Relaxed structures from a DFT study of C2H6 adsorbed on Ir(211)

They can include metastable forms and reference structures, such as a clean host or a free molecule. Learned potentials proposed many of the starting structures, and made any amorphous part.

A slab (C2H6Ir72), relaxed in rev-vdW-DF2 with the first 36 atoms held:
80
Lattice="10.5678 0 0 -2.1136 10.3543 0 0 0 25" pbc="T T F"
Ir 9.511 0.863 6
Ir 7.397 2.589 6
Ir 5.284 4.314 6
Ir 3.17 6.04 6
Ir 1.057 7.766 6
Ir -1.057 9.492 6
Ir 3.523 0 6.788
Ir 1.409 1.726 6.788
Ir -0.705 3.451 6.788
Ir 7.75 5.177 6.788
Ir 5.636 6.903 6.788
Ir 3.523 8.629 6.788
Ir 5.988 0.863 7.575
Ir 3.875 2.589 7.575
Ir 1.761 4.314 7.575
Ir -0.352 6.04 7.575
Ir 8.102 7.766 7.575
Ir 5.988 9.492 7.575
Ir 0 0 8.363
Ir 8.454 1.726 8.363
Ir 6.341 3.451 8.363
Ir 4.227 5.177 8.363
Ir 2.114 6.903 8.363
Ir 0 8.629 8.363
Ir 2.466 0.863 9.151
Ir 0.352 2.589 9.151
Ir 8.806 4.314 9.151
Ir 6.693 6.04 9.151
Ir 4.579 7.766 9.151
Ir 2.466 9.492 9.151
Ir 7.045 0 9.938
Ir 4.932 1.726 9.938
Ir 2.818 3.451 9.938
Ir 0.705 5.177 9.938
Ir -1.409 6.903 9.938
Ir 7.045 8.629 9.938
Ir 9.497 0.845 10.719
Ir 7.383 2.571 10.719
Ir 5.27 4.296 10.717
Ir 3.155 6.02 10.719
Ir 1.039 7.747 10.719
Ir -1.071 9.473 10.718
Ir 1.387 1.7 11.454
Ir 9.842 3.424 11.456
Ir 7.73 5.151 11.453
Ir 5.615 6.877 11.453
Ir 3.501 8.602 11.453
Ir 1.388 10.328 11.453
Ir 5.995 0.869 12.252
Ir 3.874 2.599 12.258
Ir 1.758 4.322 12.27
Ir -0.337 6.034 12.271
Ir 8.112 7.77 12.254
Ir 5.993 9.499 12.252
Ir 4.228 5.181 13.146
Ir 2.12 6.91 13.134
Ir 10.567 0 13.15
Ir 8.453 1.724 13.151
Ir 6.341 3.451 13.151
Ir 0.001 8.627 13.153
Ir 2.454 0.839 13.773
Ir 0.34 2.568 13.776
Ir 8.786 4.3 13.773
Ir 6.675 6.026 13.774
Ir 4.571 7.755 13.776
Ir 2.458 9.478 13.775
Ir 4.875 1.646 14.496
Ir 2.785 3.363 14.498
Ir 0.647 5.131 14.523
Ir 9.078 6.839 14.496
Ir 6.986 8.554 14.497
Ir 4.871 10.281 14.5
H 0.542 4.905 16.483
H 1.841 6.243 16.576
H 2.939 3.946 16.677
C 1.367 5.403 17.106
C 2.369 4.355 17.551
H 0.776 5.825 17.934
H 1.889 3.503 18.051
H 3.126 4.787 18.222

A slab (C2H6Ir72), relaxed in rev-vdW-DF2 with the first 36 atoms held:
80
Lattice="10.5678 0 0 -2.1136 10.3543 0 0 0 25" pbc="T T F"
Ir 9.511 0.863 6
Ir 7.397 2.589 6
Ir 5.284 4.314 6
Ir 3.17 6.04 6
Ir 1.057 7.766 6
Ir -1.057 9.492 6
Ir 3.523 0 6.788
Ir 1.409 1.726 6.788
Ir -0.705 3.451 6.788
Ir 7.75 5.177 6.788
Ir 5.636 6.903 6.788
Ir 3.523 8.629 6.788
Ir 5.988 0.863 7.575
Ir 3.875 2.589 7.575
Ir 1.761 4.314 7.575
Ir -0.352 6.04 7.575
Ir 8.102 7.766 7.575
Ir 5.988 9.492 7.575
Ir 0 0 8.363
Ir 8.454 1.726 8.363
Ir 6.341 3.451 8.363
Ir 4.227 5.177 8.363
Ir 2.114 6.903 8.363
Ir 0 8.629 8.363
Ir 2.466 0.863 9.151
Ir 0.352 2.589 9.151
Ir 8.806 4.314 9.151
Ir 6.693 6.04 9.151
Ir 4.579 7.766 9.151
Ir 2.466 9.492 9.151
Ir 7.045 0 9.938
Ir 4.932 1.726 9.938
Ir 2.818 3.451 9.938
Ir 0.705 5.177 9.938
Ir -1.409 6.903 9.938
Ir 7.045 8.629 9.938
Ir 9.496 0.845 10.719
Ir 7.383 2.57 10.717
Ir 5.269 4.294 10.719
Ir 3.153 6.022 10.719
Ir 1.042 7.747 10.718
Ir -1.071 9.473 10.719
Ir 1.387 1.698 11.456
Ir 9.843 3.426 11.453
Ir 7.729 5.152 11.453
Ir 5.615 6.877 11.453
Ir 3.501 8.603 11.453
Ir 1.387 10.329 11.455
Ir 5.987 0.874 12.257
Ir 3.871 2.597 12.271
Ir 1.776 4.309 12.271
Ir -0.343 6.044 12.254
Ir 8.107 7.773 12.252
Ir 5.995 9.498 12.252
Ir 6.341 3.455 13.146
Ir 4.234 5.185 13.134
Ir 8.455 1.725 13.151
Ir 2.115 6.901 13.153
Ir -0.001 8.629 13.15
Ir 8.453 10.352 13.151
Ir 2.454 0.843 13.776
Ir 0.332 2.574 13.773
Ir 8.789 4.3 13.774
Ir 6.685 6.03 13.776
Ir 4.571 7.753 13.775
Ir 2.455 9.468 13.773
Ir 4.899 1.637 14.498
Ir 2.762 3.406 14.523
Ir 0.624 5.113 14.496
Ir 9.1 6.828 14.497
Ir 6.985 8.555 14.5
Ir 4.875 10.275 14.496
H 2.663 3.188 16.485
H 3.947 4.543 16.556
H 5.068 2.257 16.686
C 3.483 3.705 17.098
C 4.499 2.674 17.555
H 2.89 4.132 17.921
H 4.029 1.826 18.072
H 5.252 3.125 18.217

A slab (C2H6Ir72), relaxed in rev-vdW-DF2 with the first 36 atoms held:
80
Lattice="10.5678 0 0 -2.1136 10.3543 0 0 0 25" pbc="T T F"
Ir 9.511 0.863 6
Ir 7.397 2.589 6
Ir 5.284 4.314 6
Ir 3.17 6.04 6
Ir 1.057 7.766 6
Ir -1.057 9.492 6
Ir 3.523 0 6.788
Ir 1.409 1.726 6.788
Ir -0.705 3.451 6.788
Ir 7.75 5.177 6.788
Ir 5.636 6.903 6.788
Ir 3.523 8.629 6.788
Ir 5.988 0.863 7.575
Ir 3.875 2.589 7.575
Ir 1.761 4.314 7.575
Ir -0.352 6.04 7.575
Ir 8.102 7.766 7.575
Ir 5.988 9.492 7.575
Ir 0 0 8.363
Ir 8.454 1.726 8.363
Ir 6.341 3.451 8.363
Ir 4.227 5.177 8.363
Ir 2.114 6.903 8.363
Ir 0 8.629 8.363
Ir 2.466 0.863 9.151
Ir 0.352 2.589 9.151
Ir 8.806 4.314 9.151
Ir 6.693 6.04 9.151
Ir 4.579 7.766 9.151
Ir 2.466 9.492 9.151
Ir 7.045 0 9.938
Ir 4.932 1.726 9.938
Ir 2.818 3.451 9.938
Ir 0.705 5.177 9.938
Ir -1.409 6.903 9.938
Ir 7.045 8.629 9.938
Ir 9.496 0.845 10.719
Ir 7.383 2.571 10.718
Ir 5.269 4.294 10.72
Ir 3.154 6.021 10.72
Ir 1.042 7.748 10.718
Ir -1.071 9.473 10.719
Ir 1.386 1.698 11.456
Ir 9.842 3.425 11.452
Ir 7.728 5.151 11.453
Ir 5.614 6.876 11.454
Ir 3.501 8.602 11.453
Ir 1.388 10.328 11.452
Ir 5.992 0.871 12.253
Ir 3.869 2.599 12.268
Ir 1.772 4.313 12.266
Ir -0.345 6.045 12.252
Ir 8.105 7.773 12.252
Ir 5.994 9.496 12.253
Ir 8.453 1.724 13.149
Ir 4.231 5.183 13.142
Ir -0.002 8.627 13.15
Ir 6.338 3.451 13.151
Ir 2.114 6.899 13.151
Ir 8.453 10.353 13.151
Ir 2.457 0.842 13.774
Ir 0.334 2.576 13.775
Ir 8.79 4.298 13.774
Ir 6.683 6.028 13.776
Ir 4.57 7.753 13.776
Ir 2.453 9.472 13.774
Ir 4.884 1.635 14.496
Ir 2.772 3.386 14.515
Ir 0.625 5.114 14.494
Ir 9.098 6.828 14.497
Ir 6.985 8.554 14.5
Ir 4.87 10.28 14.497
H 3.007 3.264 16.496
H 0.826 1.914 16.953
H 1.726 4.247 17.332
C 2.372 3.366 17.442
H 2.263 1.211 17.726
C 1.599 2.087 17.716
H 3.139 3.583 18.201
H 1.101 2.147 18.696

A slab (C2H6Ir72), relaxed in rev-vdW-DF2 with the first 36 atoms held:
80
Lattice="10.5678 0 0 -2.1136 10.3543 0 0 0 25" pbc="T T F"
Ir 9.511 0.863 6
Ir 7.397 2.589 6
Ir 5.284 4.314 6
Ir 3.17 6.04 6
Ir 1.057 7.766 6
Ir -1.057 9.492 6
Ir 3.523 0 6.788
Ir 1.409 1.726 6.788
Ir -0.705 3.451 6.788
Ir 7.75 5.177 6.788
Ir 5.636 6.903 6.788
Ir 3.523 8.629 6.788
Ir 5.988 0.863 7.575
Ir 3.875 2.589 7.575
Ir 1.761 4.314 7.575
Ir -0.352 6.04 7.575
Ir 8.102 7.766 7.575
Ir 5.988 9.492 7.575
Ir 0 0 8.363
Ir 8.454 1.726 8.363
Ir 6.341 3.451 8.363
Ir 4.227 5.177 8.363
Ir 2.114 6.903 8.363
Ir 0 8.629 8.363
Ir 2.466 0.863 9.151
Ir 0.352 2.589 9.151
Ir 8.806 4.314 9.151
Ir 6.693 6.04 9.151
Ir 4.579 7.766 9.151
Ir 2.466 9.492 9.151
Ir 7.045 0 9.938
Ir 4.932 1.726 9.938
Ir 2.818 3.451 9.938
Ir 0.705 5.177 9.938
Ir -1.409 6.903 9.938
Ir 7.045 8.629 9.938
Ir 9.496 0.845 10.718
Ir 7.383 2.567 10.718
Ir 5.267 4.296 10.719
Ir 3.155 6.023 10.717
Ir 1.042 7.748 10.719
Ir -1.072 9.474 10.719
Ir 1.389 1.699 11.455
Ir 9.842 3.425 11.453
Ir 7.728 5.151 11.453
Ir 5.615 6.878 11.453
Ir 3.501 8.604 11.453
Ir 1.386 10.328 11.456
Ir 5.98 0.876 12.271
Ir 3.884 2.586 12.271
Ir 1.772 4.316 12.257
Ir -0.348 6.047 12.252
Ir 8.108 7.772 12.252
Ir 5.991 9.502 12.254
Ir 6.347 3.46 13.133
Ir 4.231 5.178 13.147
Ir 0.001 -0.001 13.15
Ir 8.453 1.726 13.153
Ir 2.113 6.903 13.151
Ir -0.002 8.627 13.151
Ir 2.449 0.848 13.776
Ir 0.331 2.573 13.773
Ir 8.796 4.304 13.776
Ir 6.684 6.03 13.776
Ir 4.569 7.745 13.774
Ir 2.455 9.469 13.773
Ir 4.898 1.662 14.525
Ir 2.738 3.401 14.497
Ir 0.639 5.105 14.496
Ir 9.099 6.829 14.5
Ir 6.984 8.556 14.497
Ir 4.885 10.262 14.496
H 4.717 1.528 16.484
H 5.81 3.048 16.511
H 3.356 3.71 16.707
C 5.091 2.437 17.079
C 3.901 3.244 17.565
H 5.648 1.94 17.888
H 3.177 2.627 18.115
H 4.223 4.077 18.207

A slab (C2H6Ir72), relaxed in rev-vdW-DF2 with the first 36 atoms held:
80
Lattice="10.5678 0 0 -2.1136 10.3543 0 0 0 25" pbc="T T F"
Ir 9.511 0.863 6
Ir 7.397 2.589 6
Ir 5.284 4.314 6
Ir 3.17 6.04 6
Ir 1.057 7.766 6
Ir -1.057 9.492 6
Ir 3.523 0 6.788
Ir 1.409 1.726 6.788
Ir -0.705 3.451 6.788
Ir 7.75 5.177 6.788
Ir 5.636 6.903 6.788
Ir 3.523 8.629 6.788
Ir 5.988 0.863 7.575
Ir 3.875 2.589 7.575
Ir 1.761 4.314 7.575
Ir -0.352 6.04 7.575
Ir 8.102 7.766 7.575
Ir 5.988 9.492 7.575
Ir 0 0 8.363
Ir 8.454 1.726 8.363
Ir 6.341 3.451 8.363
Ir 4.227 5.177 8.363
Ir 2.114 6.903 8.363
Ir 0 8.629 8.363
Ir 2.466 0.863 9.151
Ir 0.352 2.589 9.151
Ir 8.806 4.314 9.151
Ir 6.693 6.04 9.151
Ir 4.579 7.766 9.151
Ir 2.466 9.492 9.151
Ir 7.045 0 9.938
Ir 4.932 1.726 9.938
Ir 2.818 3.451 9.938
Ir 0.705 5.177 9.938
Ir -1.409 6.903 9.938
Ir 7.045 8.629 9.938
Ir 9.495 0.844 10.72
Ir 7.383 2.57 10.718
Ir 5.269 4.296 10.719
Ir 3.155 6.022 10.719
Ir 1.042 7.748 10.718
Ir -1.072 9.472 10.72
Ir 1.387 1.699 11.454
Ir 9.842 3.425 11.453
Ir 7.729 5.151 11.453
Ir 5.614 6.875 11.456
Ir 3.501 8.603 11.452
Ir 1.387 10.328 11.453
Ir 5.996 0.868 12.253
Ir 3.878 2.595 12.253
Ir 1.767 4.319 12.253
Ir -0.349 6.048 12.253
Ir 8.098 7.776 12.267
Ir 6 9.489 12.267
Ir 0.004 0.006 13.142
Ir 6.339 3.45 13.149
Ir 2.112 6.901 13.15
Ir 8.455 1.723 13.151
Ir 4.226 5.176 13.152
Ir -0.003 8.628 13.151
Ir 2.455 0.851 13.776
Ir 0.342 2.576 13.776
Ir 8.794 4.295 13.774
Ir 6.684 6.019 13.775
Ir 4.561 7.753 13.774
Ir 2.449 9.475 13.774
Ir 4.871 1.65 14.497
Ir 2.757 3.377 14.5
Ir 0.643 5.103 14.498
Ir 9.111 6.813 14.495
Ir 6.993 8.569 14.516
Ir 4.852 10.291 14.495
H 6.889 8.878 16.484
H 5.288 6.894 17.01
H 7.714 7.519 17.366
C 6.917 8.267 17.452
H 4.766 8.425 17.742
C 5.557 7.661 17.75
H 7.223 9.03 18.184
H 5.562 7.187 18.743
